Relaxed structures from a DFT study of an O vacancy holding one H in amorphous In-Ga-Zn oxide (In:Ga:Zn = 3:1:1)

They can include metastable forms and reference structures, such as a clean host or a free molecule. Learned potentials proposed many of the starting structures, and made any amorphous part.

A periodic cell (Ga14HIn42O97Zn14, charge +1), relaxed in HSE06:
168
Lattice="13.0419 0 0 0 13.0419 0 0 0 13.0419" pbc="T T T"
In 4.975 0.751 0.07
O 3.007 4.268 0.095
O 11.708 7.763 0.053
In 7.986 12.553 0.112
O 1.493 6.773 0.295
In 6.76 9.7 0.389
O 9.968 12.197 0.432
O 11.373 1.428 0.788
In 5.013 4.479 0.774
O 11.362 4.696 0.806
O 4.961 6.574 0.824
O 8.944 9.549 0.781
O 7.488 4.48 0.942
In 3.242 8.048 0.889
O 6.177 11.716 0.969
O 5.678 2.507 1.149
O 1.362 2.475 1.224
In 12.679 6.371 1.23
Ga 9.445 4.922 1.284
In 1.45 11.004 1.317
In 12.429 3.013 1.584
O 3.905 0.543 1.78
O 8.14 1.036 1.774
In 6.927 6.891 1.899
Ga 7.491 2.839 1.955
Zn 2.24 4.152 1.953
O 9.141 6.605 2.083
In 9.918 10.749 2.091
O 3.308 10.307 2.152
Zn 2.121 1.139 2.448
O 9.361 3.426 2.425
O 6.559 8.881 2.392
O 1.007 12.732 2.361
In 10.144 1.168 2.513
O 0.493 4.793 2.476
In 4.766 11.768 2.482
O 3.988 4.25 2.697
O 3.12 7.429 2.836
O 0.194 10.257 2.897
In 4.739 2.106 3.215
O 12.255 7.161 3.153
O 10.881 12.319 3.217
O 8.27 11.393 3.361
O 11.678 2.359 3.49
Zn 10.023 7.447 3.549
Zn 7.484 0.223 3.573
O 6.655 2.791 3.627
O 6.282 5.886 3.577
O 10.389 9.347 3.58
O 5.6 0.167 3.816
In 12.867 12.109 3.836
In 3.563 9.175 3.87
O 2.878 1.885 4.039
Ga 0.002 5.703 4.012
In 4.207 5.949 3.963
In 7.148 9.811 4.184
Zn 10.342 3.711 4.301
In 12.329 9.116 4.276
O 5.124 10.55 4.283
O 9.081 0.819 4.571
O 11.63 5.072 4.947
In 6.73 4.354 4.993
O 1.499 5.766 5.12
In 9.805 11.865 5.12
O 2.057 9.643 5.237
Zn 12.423 1.978 5.293
O 3.841 7.555 5.338
O 8.739 3.979 5.355
Zn 5.02 12.178 5.441
O 0.39 0.222 5.549
O 4.74 4.6 5.536
O 9.679 7.278 5.513
O 11.83 11.126 5.585
O 6.825 8.407 5.673
O 12.838 7.926 5.858
O 8.499 10.478 5.941
O 3.171 12.439 5.941
In 2.359 1.302 5.978
O 0.92 2.837 6.042
In 1.877 7.694 6.055
Zn 8.833 5.684 6.27
O 10.931 2.522 6.362
Zn 5.115 8.503 6.445
In 8.972 1.804 6.464
Ga 1.175 4.548 6.483
In 11.412 6.567 6.485
Zn 8.567 8.625 6.558
Ga 2.665 10.813 6.555
O 6.278 12.781 6.702
O 4.139 2.107 6.82
Ga 12.874 12.027 6.88
O 7.033 2.458 6.984
Ga 4.217 3.954 7.149
O 7.113 5.529 7.088
O 4.245 10.143 7.229
O 9.39 12.843 7.193
Zn 7.736 11.68 7.289
Ga 5.669 1.275 7.437
O 1.122 10.883 7.543
O 12.847 5.26 7.568
O 2.532 4.453 7.685
O 10.149 5.379 7.741
In 11.255 3.58 8.107
O 1.892 7.511 8.115
O 4.794 7.631 8.205
O 12.217 12.941 8.309
O 8.469 8.046 8.425
In 7.394 3.933 8.462
O 11.394 7.749 8.539
O 5.247 4.148 8.649
In 6.681 6.946 8.632
O 1.878 1.204 8.669
O 9.315 2.775 8.661
Zn 1.733 3.135 8.93
In 0.146 6.806 8.934
O 6.957 10.914 8.911
O 5.279 0.968 9.225
In 5.023 9.979 9.167
In 10.31 12.591 9.153
O 12.774 2.798 9.299
Ga 3.301 7.626 9.311
O 10.015 10.549 9.338
Zn 1.357 10.261 9.391
In 9.771 6.512 9.523
Ga 0.078 0.932 9.648
Ga 11.143 9.201 9.742
In 3.341 0.228 9.829
O 7.843 5.632 9.867
O 3.083 9.372 9.946
O 8.579 0.298 10.084
In 8.177 9.601 10.112
O 6.301 8.447 10.227
O 1.656 11.984 10.157
Ga 8.758 2.086 10.345
O 12.862 9.391 10.303
In 6.582 12.533 10.31
O 7.08 2.964 10.362
In 4.871 3.252 10.476
O 2.709 3.765 10.504
O 4.612 11.629 10.46
O 11.472 0.319 10.788
O 0.745 6.71 10.796
O 3.692 6.71 10.837
O 9.822 8.31 10.839
H 0.104 3.555 10.935
O 0.911 1.121 11.384
O 3.872 1.6 11.544
O 9.465 3.166 11.643
In 11.05 4.649 11.556
In 2.171 5.511 11.67
O 7.497 10.887 11.699
O 0.198 3.97 11.821
In 7.744 4.527 11.768
O 5.646 4.822 11.78
In 5.503 7.2 11.838
Zn 3.536 10.426 11.849
Ga 1.225 12.405 11.875
O 6.697 0.648 12.044
In 0.37 8.355 12.052
In 2.031 2.588 12.241
O 9.374 5.719 12.546
Ga 11.46 13.027 12.642
O 4.718 9.076 12.72
O 2.751 11.989 12.807
O 7.312 7.618 12.897
In 9.555 7.804 12.946
O 12.871 11.804 12.875
O 1.849 9.424 12.966
